Relaxed surfaces of Nb5Pt3O (P63/mcm)

Miller indices refer to the conventional cell with roughly a = 8.1 Å, c = 5.1 Å. A slab's termination, or an adsorbate's site, needn't be the most stable one. Unless it was free, the lattice is the bulk crystal's, which may come from another functional.

A (10-10) slab (20 Nb, 4 O and 12 Pt atoms), relaxed in r2SCAN with the first 14 atoms held:
36
Lattice="5.0355 0 0 0 7.997 0 0 0 26.9901" pbc="T T F"
Pt 1.259 2.382 11.515
Pt 3.777 5.615 11.515
Nb 0 0 12.007
Nb 2.518 0 12.007
Nb 3.777 3.051 12.675
Nb 1.259 4.946 12.675
Pt 3.777 0.765 14.316
Nb 1.259 2.104 14.316
O 0 3.998 14.316
O 2.518 3.998 14.316
Nb 3.777 5.893 14.316
Pt 1.259 7.232 14.316
Nb 3.777 3.051 15.957
Nb 1.259 4.946 15.957
Pt 1.259 3.341 7.389
Pt 3.777 4.656 7.389
O 0 0 7.597
O 2.518 0 7.597
Nb 3.777 1.828 7.592
Nb 1.259 6.169 7.592
Nb 1.259 0.978 8.987
Nb 3.777 7.019 8.987
Nb 0 3.998 9.677
Nb 2.518 3.998 9.677
Pt 3.777 1.607 10.208
Pt 1.259 6.39 10.208
Nb 0 0 16.648
Nb 2.518 0 16.648
Pt 1.259 2.427 17.057
Pt 3.777 5.57 17.057
Pt 3.777 1.585 18.615
Pt 1.259 6.412 18.615
Nb 0 3.998 18.907
Nb 2.518 3.998 18.907
Nb 1.259 0.98 19.337
Nb 3.777 7.017 19.337

A (11-22) slab (50 Nb, 10 O and 30 Pt atoms), relaxed in r2SCAN:
90
Lattice="9.4503 0 0 0 13.8512 0 0 0 24.6173" pbc="T T F"
Pt 6.113 0 7.683
O 2.668 0 7.935
Nb 1.33 1.637 7.874
Pt 5.299 4.123 7.943
Nb 2.655 4.609 7.934
Nb 2.655 9.242 7.934
Pt 5.299 9.728 7.943
Nb 1.33 12.214 7.874
Nb 7.355 2.438 7.955
Nb 7.355 11.413 7.955
Pt 0.109 4.073 8.247
Nb 5.377 6.926 8.184
O 7.383 6.926 8.216
Pt 0.109 9.778 8.247
Pt 8.782 0 8.493
Nb 0.15 6.926 8.515
Nb 4.153 1.565 8.709
Nb 4.153 12.286 8.709
Pt 2.773 6.926 9.192
Nb 7.308 5.209 9.582
Nb 7.308 8.642 9.582
Nb 1.765 0 10.122
Nb 8.69 2.302 10.078
Pt 1.979 2.858 10.067
Nb 3.95 4.625 10.13
Nb 3.95 9.227 10.13
Pt 1.979 10.994 10.067
Nb 8.69 11.549 10.078
O 3.934 0 10.196
Nb 6.398 0 10.274
Pt 6.053 2.798 10.389
O 8.571 6.926 10.35
Pt 6.053 11.054 10.389
Nb 0.809 5.353 10.778
Pt 5.334 6.926 10.808
Nb 0.809 8.498 10.778
Pt 8.777 0 11.603
Nb 3.898 1.668 11.754
Nb 3.898 12.183 11.754
Pt 8.05 4.117 12.054
Pt 8.05 9.734 12.054
O 5.366 0 12.309
Nb 0.641 2.275 12.309
Nb 5.366 4.618 12.309
O 0.641 6.926 12.309
Nb 2.972 6.926 12.3
Nb 7.76 6.926 12.317
Nb 5.366 9.233 12.309
Nb 0.641 11.577 12.309
Pt 2.682 4.117 12.563
Pt 2.682 9.734 12.563
Nb 6.834 1.668 12.863
Nb 6.834 12.183 12.863
Pt 1.955 0 13.014
Nb 0.473 5.353 13.839
Pt 5.399 6.926 13.809
Nb 0.473 8.498 13.839
Pt 4.68 2.798 14.229
Pt 4.68 11.054 14.229
Nb 4.335 0 14.343
O 2.161 6.926 14.267
O 6.798 0 14.421
Nb 8.968 0 14.495
Nb 2.043 2.302 14.539
Nb 6.782 4.625 14.487
Nb 6.782 9.227 14.487
Nb 2.043 11.549 14.539
Pt 8.754 2.858 14.55
Pt 8.754 10.994 14.55
Nb 3.424 5.209 15.035
Nb 3.424 8.642 15.035
Pt 7.959 6.926 15.425
Nb 6.58 1.565 15.909
Nb 6.58 12.286 15.909
Pt 1.951 0 16.124
Nb 1.132 6.926 16.103
Pt 1.174 4.073 16.371
O 3.349 6.926 16.401
Nb 5.356 6.926 16.434
Pt 1.174 9.778 16.371
O 8.064 0 16.682
Nb 9.403 1.637 16.743
Nb 3.377 2.438 16.663
Pt 5.434 4.123 16.674
Nb 8.078 4.609 16.684
Nb 8.078 9.242 16.684
Pt 5.434 9.728 16.674
Nb 3.377 11.413 16.663
Nb 9.403 12.214 16.743
Pt 4.619 0 16.935

A (21-31) slab (50 Nb, 10 O and 30 Pt atoms), relaxed in r2SCAN with the first 34 atoms held:
90
Lattice="9.4503 0 0 1.9826 12.7061 0 0 0 26.2599" pbc="T T F"
O 6.708 8.931 11.261
Nb 2.683 1.056 11.648
Pt 3.301 9.483 11.619
Nb 5.936 0.222 11.902
Nb 10.091 5.887 12.035
Pt 6.711 2.939 12.286
Pt 3.327 5.448 12.336
Nb 5.235 7.567 12.331
Nb 5.775 10.671 12.392
O 8.049 10.718 12.422
Nb 8.881 1.162 12.513
Pt 1.338 3.281 12.508
Nb 10.324 10.764 12.453
Pt 7.405 5.79 12.558
Nb 4.025 2.842 12.809
Nb 8.18 8.507 12.942
Nb 1.983 7.673 13.196
Pt 3.347 11.952 13.225
O 9.391 12.504 13.583
Pt 4.001 0.349 13.942
Nb 5.366 4.628 13.971
Nb 8.619 3.795 14.225
Nb 3.324 9.459 14.358
Pt 9.394 6.512 14.609
Nb 6.476 1.537 14.714
O 8.75 1.584 14.745
Pt 6.011 9.02 14.659
Nb 7.918 11.139 14.654
Nb 1.574 1.63 14.775
Nb 2.114 4.734 14.836
Pt 4.021 6.854 14.831
Pt 10.088 9.362 14.881
Nb 6.708 6.415 15.132
Nb 10.863 12.079 15.265
Nb 6.45 11.245 7.536
Pt 9.237 11.034 7.847
Pt 3.84 11.652 7.756
Nb 9.248 0.516 7.892
O 2.721 3.317 7.88
Pt 3.71 8.637 7.872
Pt 7.378 8.797 7.892
Nb 0.613 3.607 8.064
Nb 9.945 8.36 8.137
Nb 4.902 3.679 8.176
Nb 5.903 0.59 8.344
Nb 5.694 6.757 8.259
Nb 2.818 1.324 8.406
Pt 7.577 4.88 8.48
O 4.005 5.379 9.036
Pt 10.063 6.019 9.243
Nb 1.997 10.151 9.198
Nb 7.348 2.355 9.362
Nb 5.328 9.605 9.631
Nb 2.528 4.013 9.988
Nb 3.044 7.031 10.015
Pt 0.565 1.835 10.117
Pt 6.12 12.133 10.051
Nb 7.644 7.199 10.163
Nb 8.299 10.368 10.223
Pt 10.072 12.462 10.207
Pt 4.749 2.158 10.322
O 5.344 7.048 10.282
Nb 3.345 11.923 10.45
Nb 5.492 4.897 10.64
Nb 8.714 4.118 10.832
Pt 10.137 8.408 10.864
Pt 4.079 2.838 15.499
Nb 4.654 11.316 15.544
O 0.636 3.399 15.773
Pt 6.746 3.876 16.352
Nb 8.063 8.292 16.357
Nb 4.058 0.467 16.737
Nb 1.938 7.405 16.666
Nb 8.675 1.877 16.812
Nb 9.151 5.034 16.873
O 2.021 5.037 17.015
Nb 4.253 5.247 16.997
Pt 2.576 10.016 16.98
Nb 4.845 8.303 17.097
Pt 6.773 10.486 17.146
Pt 8.606 12.677 17.098
Nb 2.104 2.842 17.283
Pt 1.448 0.245 17.373
Nb 9.454 10.143 17.492
Pt 6.756 6.261 17.719
Nb 5.504 2.219 17.79
O 3.531 6.937 17.882
Pt 9.358 7.276 18.331
Nb 4.558 10.754 18.396
Nb 10.718 12.165 18.394

A (30-31) slab (50 Nb, 10 O and 30 Pt atoms), relaxed in r2SCAN with the first 36 atoms held:
90
Lattice="7.997 0 0 3.9985 16.6183 0 0 0 25.8793" pbc="T T F"
Pt 6.38 2.266 10.985
Nb 7.05 5.038 10.98
Nb 3.998 3.615 11.062
O 7.997 9.155 11.062
Nb 8.944 13.272 11.145
Nb 3.998 14.694 11.062
Pt 9.614 16.043 11.14
Pt 4.764 10.299 11.587
Nb 9.892 10.299 11.587
Pt 1.617 4.555 12.034
Nb 8.944 7.327 12.03
Nb 7.997 0.365 12.112
Nb 3.998 5.904 12.112
O 7.997 11.443 12.112
Pt 2.382 1.714 12.189
Nb 7.05 15.56 12.194
Pt 3.233 12.588 12.636
Nb 6.102 12.588 12.636
Pt 6.38 6.843 13.083
Nb 7.05 9.615 13.079
Nb 4.946 1.231 13.243
Nb 7.997 2.653 13.161
Pt 5.615 4.002 13.239
Nb 3.998 8.193 13.161
O 7.997 13.732 13.161
Pt 4.764 14.876 13.686
Nb 9.892 14.876 13.686
Pt 9.614 9.132 14.132
Nb 8.944 11.904 14.128
Nb 7.997 4.942 14.21
Nb 3.998 10.481 14.21
O 7.997 16.021 14.21
Nb 3.051 3.519 14.292
Pt 2.382 6.291 14.288
Nb 2.104 0.547 14.735
Pt 7.232 0.547 14.735
Pt 4.732 1.386 7.514
Nb 1.842 1.395 7.77
O 7.926 2.095 8.028
Pt 5.639 12.116 7.959
Nb 4.907 14.896 8.065
Nb 8.097 13.038 8.162
Pt 3.327 3.57 8.508
Nb 6.225 3.526 8.724
Pt 10.479 14.258 8.757
Nb 8.08 15.567 8.817
Nb 7.093 0.394 8.893
Nb 4.229 10.008 8.912
Pt 9.798 11.296 8.968
O 8.084 4.491 9.161
Nb 9.024 8.849 9.357
Pt 4.756 5.767 9.503
Nb 1.873 5.67 9.64
Nb 0.987 2.713 9.91
Nb 4.043 1.249 9.962
Nb 4.033 12.323 10.008
Pt 5.716 16.538 10.022
O 8.054 6.893 10.101
Nb 7.087 11.052 10.099
Pt 6.392 13.843 10.142
Pt 3.317 7.993 10.367
Nb 6.122 7.907 10.543
O 4.101 1.742 15.068
Pt 6.473 11.357 15.086
Nb 7.954 7.236 15.339
Nb 4.058 12.769 15.296
Nb 6.943 14.072 15.315
Nb 4.927 5.832 15.481
Pt 5.629 8.618 15.467
Nb 5.918 2.906 15.703
Pt 0.713 2.706 15.915
Pt 9.568 13.565 16.104
Nb 8.898 16.446 16.134
Nb 3.083 8.064 16.23
O 4.063 3.885 16.305
Nb 3.94 15.132 16.317
Nb 8.038 9.552 16.374
Nb 2.168 4.94 16.537
Pt 10.366 10.846 16.615
Pt 7.36 4.967 16.705
Nb 3.142 1.87 16.895
O 3.581 6.33 17.075
Nb 4.963 10.66 17.154
Nb 7.837 0.811 17.439
Nb 7.84 11.876 17.411
Pt 6.181 16.087 17.362
Pt 5.358 13.227 17.76
Nb 7.828 14.288 18.144
Nb 10.876 12.903 18.289
Pt 10.177 15.491 18.295

A (20-21) slab (40 Nb, 8 O and 24 Pt atoms), relaxed in r2SCAN with the first 27 atoms held:
72
Lattice="7.997 0 0 3.9985 12.2225 0 0 0 26.0257" pbc="T T F"
Nb 0.947 2.182 10.882
Nb 1.895 5.186 10.957
Pt 4.764 5.186 10.957
Nb 8.944 8.191 11.031
Nb 3.998 9.606 11.194
Pt 9.614 10.922 11.503
O 7.997 6.224 11.67
Pt 6.38 1.525 11.837
Nb 3.998 2.841 12.145
Nb 7.05 4.257 12.309
Pt 3.233 7.261 12.383
Nb 6.102 7.261 12.383
Nb 7.05 10.265 12.458
Nb 3.998 11.681 12.621
Pt 2.382 0.774 12.929
O 7.997 8.298 13.097
Pt 1.617 3.6 13.264
Nb 3.998 4.916 13.572
Nb 8.944 6.331 13.735
Pt 4.764 9.335 13.81
Nb 9.892 9.335 13.81
Nb 4.946 0.117 13.884
Nb 7.997 1.533 14.048
Pt 5.615 2.849 14.356
O 7.997 10.373 14.523
Pt 6.38 5.674 14.69
Nb 3.998 6.99 14.999
Pt 5.637 7.634 7.653
O 4.401 12.104 7.704
Nb 8.088 8.485 8.028
Nb 4.194 5.4 8.242
Pt 4.663 1.166 8.255
Nb 4.85 10.241 8.255
Nb 1.834 1.142 8.464
Pt 9.825 6.661 8.53
Nb 8.891 4.235 8.609
O 7.939 2.184 8.833
Pt 10.395 9.549 8.971
Nb 8.051 10.87 9.158
Nb 7.069 0.141 9.337
Pt 3.307 3.253 9.426
Nb 6.089 3.051 9.595
Nb 7.095 6.201 9.657
Nb 4.067 7.455 9.755
Pt 6.417 8.925 10.143
O 7.886 4.082 10.41
Pt 5.656 11.63 10.478
Nb 4 0.715 10.681
Nb 6.983 8.309 15.236
Nb 6.117 11.396 15.231
Pt 11.221 11.394 15.248
Nb 3.002 2.234 15.308
Nb 7.98 3.65 15.53
Pt 2.306 5.012 15.714
O 4.074 0.353 15.764
Pt 9.569 7.669 16.035
Nb 3.953 9.106 16.444
Nb 8.895 10.416 16.53
Nb 5.896 1.297 16.601
Pt 0.67 1.12 16.788
Nb 4.914 4.247 16.786
Nb 7.907 5.717 17.054
O 4.055 2.343 17.385
Pt 5.458 6.93 17.364
Nb 3.128 0.13 17.584
Nb 2.161 3.206 17.676
Pt 6.186 9.918 17.656
Nb 3.006 6.308 17.942
Pt 7.247 3.185 17.956
Nb 3.849 11.173 17.952
Nb 7.848 8.045 18.15
Pt 10.281 9.024 18.471

A (11-21) slab (40 Nb, 8 O and 24 Pt atoms), relaxed in r2SCAN with the first 25 atoms held:
72
Lattice="9.4503 0 0 -0.7005 9.4243 0 0 0 27.1218" pbc="T T F"
Nb 8.18 6.399 12.046
Nb 5.775 8.632 12.046
Nb 8.619 1.516 12.128
Nb 5.366 2.387 12.087
Nb 1.983 5.528 12.087
Nb 0.873 8.708 12.128
O 8.049 8.67 12.087
Nb 2.114 2.277 12.952
Pt 4.048 0.245 13.169
Pt -0.056 4.055 13.169
Pt 4.021 4.331 13.469
O 0.641 0.69 13.653
Nb 6.708 3.832 13.653
Nb 3.324 6.973 13.653
Pt 6.011 6.474 13.836
Pt 6.685 1.136 14.136
Pt 0.638 6.75 14.136
Nb 7.918 8.529 14.354
O 1.983 2.135 15.218
Nb 9.159 2.098 15.178
Nb 8.049 5.277 15.218
Nb 4.666 8.418 15.218
Nb 1.413 9.289 15.178
Nb 4.257 2.173 15.259
Nb 1.852 4.406 15.259
Nb 7.359 0.296 7.628
Nb -0.25 7.361 7.628
Pt 0.6 0.647 7.676
O 3.881 4.18 7.766
Pt 4.823 1.028 8.019
Pt 0.668 4.886 8.019
Nb 2.538 2.734 8.181
Nb 8.665 2.714 8.706
Nb 2.064 8.842 8.706
Nb 5.439 3.539 8.955
Nb 3.126 5.686 8.955
O 5.361 5.774 9.011
Nb 7.567 5.891 9.089
Nb 5.314 7.982 9.089
Nb 8.215 8.848 9.842
Pt 6.781 1.245 10.037
Pt 0.739 6.855 10.037
Pt 1.324 1.426 10.285
Nb 4.009 0.862 10.485
Nb 0.562 4.062 10.485
O 6.694 7.21 10.596
Pt 3.283 3.536 10.718
Pt 7.404 3.822 10.984
Pt 3.263 7.667 10.984
Nb 5.21 5.612 11.225
Nb 4.8 5.17 16.063
Pt 6.762 3.133 16.263
Pt 2.624 6.976 16.263
Pt 6.756 7.277 16.537
O 3.377 3.637 16.686
Nb 6.67 0.525 16.856
Nb 0.029 6.69 16.856
Pt 8.627 9.292 16.967
Nb 1.624 1.749 17.325
Pt 3.902 0.222 17.378
Pt -0.068 3.908 17.378
Nb 4.76 2.719 18.077
Nb 2.359 4.948 18.077
Nb 6.807 5.048 18.244
Nb 4.529 7.163 18.244
O 4.683 5.044 18.398
Nb 8.006 1.98 18.548
Nb 1.381 8.131 18.548
Nb 7.436 8.009 19.035
Pt 6.033 0.094 19.297
Pt -0.353 6.024 19.297
Pt 0.555 0.598 19.645

A (21-30) slab (40 Nb, 8 O and 24 Pt atoms), relaxed in r2SCAN:
72
Lattice="5.0355 0 0 0 21.1581 0 0 0 25.2505" pbc="T T F"
O 2.826 0.192 7.642
Nb 3.78 1.891 8.142
Pt 3.749 9.791 8.151
Pt 3.733 14.216 8.211
Nb 5.025 16.626 8.27
Pt 1.206 3.207 8.392
Nb 2.506 16.636 8.39
Nb 3.773 7.221 8.576
Nb 3.721 19.847 8.648
Pt 3.781 4.601 8.749
Nb 1.239 8.99 9.02
Nb 1.296 0.451 9.103
Nb 2.476 11.984 9.148
Nb 5.01 11.979 9.143
Pt 1.186 18.877 9.225
Nb 1.256 5.817 9.425
Pt 1.214 14.438 9.407
O 2.514 7.611 10.25
O 5.015 7.623 10.268
Pt 3.812 0.667 10.543
Pt 3.91 17.506 10.506
Nb 2.536 3.129 10.753
Nb 5.026 3.128 10.762
Nb 3.742 14.714 10.776
Nb 3.762 9.42 10.865
Pt 1.244 10.625 11.221
Nb 1.365 16.67 11.234
Nb 3.778 6.117 11.367
Pt 3.77 12.09 11.603
Nb 2.508 19.614 11.594
Nb 5.034 19.641 11.627
Pt 1.265 0.943 11.902
Nb 1.235 13.376 12.006
Pt 1.261 5.141 12.145
Nb 1.254 7.912 12.06
O 2.401 15.228 12.484
O 4.918 14.998 12.766
Pt 3.779 3.927 13.105
Nb 3.772 1.156 13.191
Nb 3.753 16.85 13.245
Pt 3.783 8.124 13.349
Nb 2.517 10.585 13.623
Pt 1.252 18.136 13.648
Nb 5.025 10.612 13.656
Nb 1.26 2.951 13.884
Nb 3.883 13.556 14.016
Pt 3.762 19.601 14.029
Nb 1.244 20.806 14.385
Nb 0.018 5.939 14.497
Nb 2.508 5.94 14.488
Nb 1.224 15.512 14.474
Pt 1.294 8.401 14.708
Pt 1.392 12.72 14.744
O 2.497 1.444 14.983
O 5.032 1.457 15
Nb 3.774 3.251 15.825
Pt 3.732 15.788 15.843
Pt 3.704 11.349 16.026
Nb 3.813 8.616 16.148
Nb 2.492 18.247 16.108
Nb 4.994 18.242 16.103
Nb 3.756 0.078 16.23
Pt 1.263 4.467 16.502
Nb 1.203 10.378 16.602
Nb 1.255 1.847 16.674
Pt 3.723 5.86 16.859
Nb 5.024 13.59 16.861
Nb 2.508 13.599 16.981
Pt 1.215 16.01 17.04
Nb 1.262 7.177 17.109
Pt 1.231 20.435 17.099
O 0.308 8.875 17.608

A (10-10) slab (20 Nb, 4 O and 12 Pt atoms), relaxed in r2SCAN:
36
Lattice="5.0355 0 0 0 7.997 0 0 0 28.6312" pbc="T T F"
Pt 1.218 2.966 7.417
Nb 3.804 1.922 7.697
O 2.793 0.214 7.767
Nb 1.249 0.935 9.096
Nb 3.745 7.14 9.163
Nb 2.533 4.082 9.547
Nb 4.973 4.08 9.545
Pt 1.215 6.389 10.125
Pt 3.771 1.717 10.339
Pt 1.24 2.462 11.458
Pt 3.78 5.587 11.551
Nb 2.495 -0.001 12.007
Nb 5.004 0.007 12.013
Nb 1.272 4.967 12.622
Nb 3.765 3.078 12.69
Pt 3.751 0.799 14.314
Nb 1.239 2.102 14.274
O 2.5 4.005 14.301
O 5.018 3.992 14.33
Pt 1.234 7.198 14.317
Nb 3.756 5.895 14.357
Nb 1.247 4.919 15.941
Nb 3.79 3.03 16.009
Nb 5.013 0.001 16.625
Nb 2.486 7.99 16.618
Pt 1.263 2.41 17.08
Pt 3.758 5.535 17.173
Pt 1.253 6.28 18.292
Pt 3.732 1.608 18.506
Nb 0.015 3.915 19.085
Nb 2.455 3.917 19.086
Nb 1.228 0.857 19.468
Nb 3.767 7.062 19.535
Nb 1.286 6.075 20.934
O 0.275 7.783 20.864
Pt 3.735 5.031 21.215

A (10-12) slab (50 Nb, 10 O and 30 Pt atoms), relaxed in r2SCAN:
90
Lattice="7.997 0 0 0 14.7381 0 0 0 26.6112" pbc="T T F"
O 0.071 14.691 7.644
Pt 1.413 2.951 7.939
Pt 2.631 10.17 7.917
Nb 7.996 5.234 8.125
Nb 4.033 12.594 8.107
Nb 6.983 1.539 8.238
Nb 5.058 9.256 8.474
Nb 1.824 0.339 8.646
Pt 4.616 0.398 8.554
Pt 7.208 7.739 8.618
Nb 3.944 2.92 8.834
Nb 2.038 7.751 8.879
Nb 0.076 10.325 8.857
Pt 1.623 12.469 9.224
Nb 7.12 13.582 9.217
Pt 2.476 5.174 9.268
Nb 5.021 6.082 9.359
Pt 6.36 3.813 9.676
O 4.088 7.903 9.723
Pt 5.685 11.333 9.813
O 7.979 0.737 9.905
Nb 0.936 2.913 10.503
Nb 0.028 5.93 10.491
Nb 3.011 10.355 10.513
Nb 3.961 13.364 10.478
Pt 3.198 1.267 10.903
Nb 6.092 1.306 11.002
Pt 0.708 8.633 10.953
Nb 5.842 8.662 11.015
Nb 4.014 3.838 11.226
Nb 0.035 11.25 11.233
Nb 3.057 7.119 11.477
Nb 0.95 14.425 11.514
Pt 5.65 6.002 11.935
Pt 6.324 13.369 11.855
O 7.979 1.754 12.131
O 3.945 9.145 12.059
Pt 1.656 4.794 12.367
Pt 2.387 12.177 12.408
Nb 4.98 11.075 12.729
Nb 7.027 3.674 12.761
Nb 7.994 6.888 12.937
Nb 4.002 14.309 12.938
Nb 1.855 2.151 13.306
Pt 4.675 2.151 13.306
Nb 2.063 9.52 13.306
Pt 7.262 9.52 13.306
Nb 4.002 4.73 13.673
Nb 7.994 12.151 13.674
Nb 7.027 0.627 13.85
Nb 4.98 7.965 13.882
Pt 2.387 6.863 14.204
Pt 1.656 14.245 14.244
O 7.979 2.547 14.48
O 3.945 9.894 14.552
Pt 5.65 13.037 14.676
Pt 6.324 5.67 14.756
Nb 0.95 4.614 15.097
Nb 3.057 11.92 15.134
Nb 4.014 0.463 15.385
Nb 0.035 7.789 15.378
Nb 6.092 2.995 15.609
Nb 5.842 10.377 15.597
Pt 3.198 3.034 15.708
Pt 0.708 10.406 15.658
Nb 0.936 1.388 16.108
Nb 3.961 5.675 16.133
Nb 3.011 8.684 16.099
Nb 0.028 13.11 16.12
O 7.979 3.565 16.706
Pt 5.685 7.706 16.798
Pt 6.36 0.488 16.935
O 4.088 11.137 16.888
Nb 5.021 12.957 17.253
Pt 2.476 13.865 17.343
Nb 7.12 5.458 17.394
Pt 1.623 6.57 17.387
Nb 2.038 11.288 17.732
Nb 3.944 1.381 17.778
Nb 0.076 8.715 17.754
Nb 1.824 3.962 17.965
Pt 7.208 11.3 17.993
Pt 4.616 3.903 18.057
Nb 5.058 9.784 18.137
Nb 6.983 2.763 18.373
Nb 4.033 6.446 18.504
Nb 7.996 13.805 18.487
Pt 1.413 1.35 18.672
Pt 2.631 8.87 18.694
O 0.071 4.349 18.967

A (10-11) slab (60 Nb, 12 O and 36 Pt atoms), relaxed in r2SCAN:
108
Lattice="7.997 0 0 0 17.1254 0 0 0 26.9982" pbc="T T F"
Pt 5.42 3.43 7.298
Pt 4.819 0.665 7.501
Nb 4.066 15.129 7.744
Nb 2.079 0.782 7.839
Nb 7.144 5.309 8.069
Pt 2.528 13.022 8.064
O 0.155 1.417 8.362
Nb 7.058 16.732 8.54
Nb 3.193 8.066 8.641
O 3.821 9.982 8.557
Pt 1.534 15.532 8.683
Nb 0.979 3.502 8.892
Nb 4.946 11.874 8.853
Nb 0.008 13.312 8.888
Nb 3.953 4.763 8.971
Pt 5.521 7.059 9.107
Pt 3.425 2.266 9.446
Nb 6.31 2.341 9.398
Pt 7.339 10.856 9.392
Nb 7.936 8.237 9.526
Nb 2.056 10.795 9.481
Pt 1.591 6.083 9.55
Pt 5.777 14.496 9.576
Nb 3.996 16.606 9.739
Nb 1.096 0.771 10.404
Nb 4.932 9.463 10.446
O 0.104 2.637 10.589
O 3.895 11.394 10.606
Nb 3.108 13.736 10.554
Nb 7.04 5.206 10.672
Nb 0.096 14.823 11.009
Pt 6.408 17.047 11.05
Nb 3.915 6.246 11.111
Pt 2.326 8.499 11.095
Pt 4.872 3.711 11.434
Pt 0.79 12.284 11.445
Nb 1.967 3.749 11.491
Nb 5.85 12.314 11.476
Nb 7.967 9.626 11.7
Nb 4.069 1.099 11.764
Pt 6.358 7.501 11.841
Pt 2.446 16.02 11.925
Nb 7.138 2.323 12.474
O 0.127 4.364 12.5
Nb 0.954 6.495 12.54
Nb 2.996 10.913 12.497
O 4.012 13.054 12.485
Nb 5.022 15.11 12.548
Pt 1.72 1.407 13.124
Pt 5.6 10.014 13.133
Nb 0.067 16.316 13.113
Nb 3.984 7.793 13.17
Pt 7.305 13.748 13.45
Pt 3.307 5.179 13.548
Nb 6.135 5.205 13.496
Nb 2.137 13.722 13.502
Nb 7.983 11.134 13.829
Pt 5.719 0.395 13.874
Nb 4.065 2.611 13.885
Pt 1.601 8.913 13.865
Nb 1.024 3.817 14.45
O 0.013 5.873 14.513
Nb 6.994 8.014 14.501
Nb 4.953 12.432 14.458
O 4.126 14.563 14.498
Nb 3.139 16.604 14.524
Pt 6.444 2.907 15.073
Nb 0.07 0.702 15.234
Pt 2.359 11.426 15.157
Nb 3.968 9.301 15.298
Nb 1.851 6.613 15.522
Nb 5.966 15.178 15.507
Pt 4.789 6.643 15.553
Pt 0.874 15.216 15.564
Pt 2.41 1.88 15.948
Pt 6.325 10.428 15.903
Nb 7.914 12.681 15.888
Nb 4.095 4.104 15.989
Nb 3.041 13.721 16.326
Nb 7.106 5.191 16.444
O 7.893 7.533 16.392
O 4.102 16.29 16.41
Nb 5.095 1.031 16.594
Nb 0.934 9.464 16.553
Nb 7.995 2.321 17.259
Pt 1.778 4.431 17.422
Pt 5.589 12.844 17.448
Nb 6.054 8.132 17.518
Nb 3.937 10.69 17.472
Pt 3.341 8.071 17.606
Nb 2.312 16.586 17.601
Pt 7.424 16.661 17.553
Pt 1.523 11.868 17.892
Nb 7.951 14.164 18.028
Nb 4.006 5.615 18.11
Nb 0.947 7.053 18.145
Nb 4.978 15.425 18.106
Pt 5.532 3.395 18.316
O 7.82 8.945 18.441
Nb 7.192 10.861 18.357
Nb 3.059 2.195 18.458
O 4.153 0.385 18.636
Pt 6.526 5.905 18.934
Nb 3.146 13.618 18.93
Nb 6.077 1.019 19.159
Nb 0.067 3.798 19.254
Pt 0.821 1.137 19.498
Pt 1.421 15.497 19.7

A (10-11) slab (30 Nb, 6 O and 18 Pt atoms), relaxed in r2SCAN with the first 20 atoms held:
54
Lattice="7.997 0 0 3.9985 8.5627 0 0 0 26.4229" pbc="T T F"
Pt 5.615 0.365 10.887
Nb 8.944 3.855 11.463
O 7.997 5.922 11.516
Nb 7.05 7.99 11.569
Pt 6.38 2.917 12.144
Nb 7.997 0.708 12.195
Pt 4.764 6.663 12.534
Nb 9.892 6.663 12.534
Pt 2.382 1.845 12.924
Nb 3.998 4.055 12.873
Nb 7.05 5.335 13.499
Nb 4.946 0.908 13.605
O 7.997 7.403 13.552
Nb 7.997 2.188 14.231
Pt 9.614 4.398 14.181
Nb 6.102 8.143 14.57
Pt 11.23 8.143 14.57
Nb 3.998 5.536 14.91
Pt 5.615 3.326 14.96
Nb 8.944 6.816 15.535
O 8.239 2.987 7.557
Nb 0.741 1.022 7.687
Nb 6.974 5.032 7.958
Nb 3.91 6.232 8.057
Pt 10.406 8.46 8.185
Pt 4.619 3.716 8.448
Nb 4.048 1.009 8.588
Nb 1.94 3.677 8.585
Pt 6.308 7.512 8.656
Nb 7.032 2.394 9.416
O 8.089 4.361 9.602
Nb 8.912 6.496 9.578
Pt 1.637 1.418 10.136
Nb 4.031 7.713 10.135
Pt 3.231 5.186 10.54
Nb 6.121 5.216 10.497
Nb 4.009 2.527 10.784
O 4.038 0.399 15.539
Nb 3.022 2.392 15.64
Pt 6.361 5.857 16.221
Nb 8.025 3.733 16.283
Pt 0.714 0.994 16.548
Nb 5.9 0.996 16.638
Nb 3.955 7.006 17.041
Pt 2.42 4.768 17.144
Nb 7.156 8.315 17.425
Nb 4.981 3.691 17.469
O 3.996 1.839 17.673
Nb 2.037 2.387 18.238
Pt 9.526 7.209 18.214
Nb 7.812 5.244 18.423
Pt 7.307 2.687 18.618
Nb 7.486 0.167 18.976
Pt 5.733 6.956 18.971
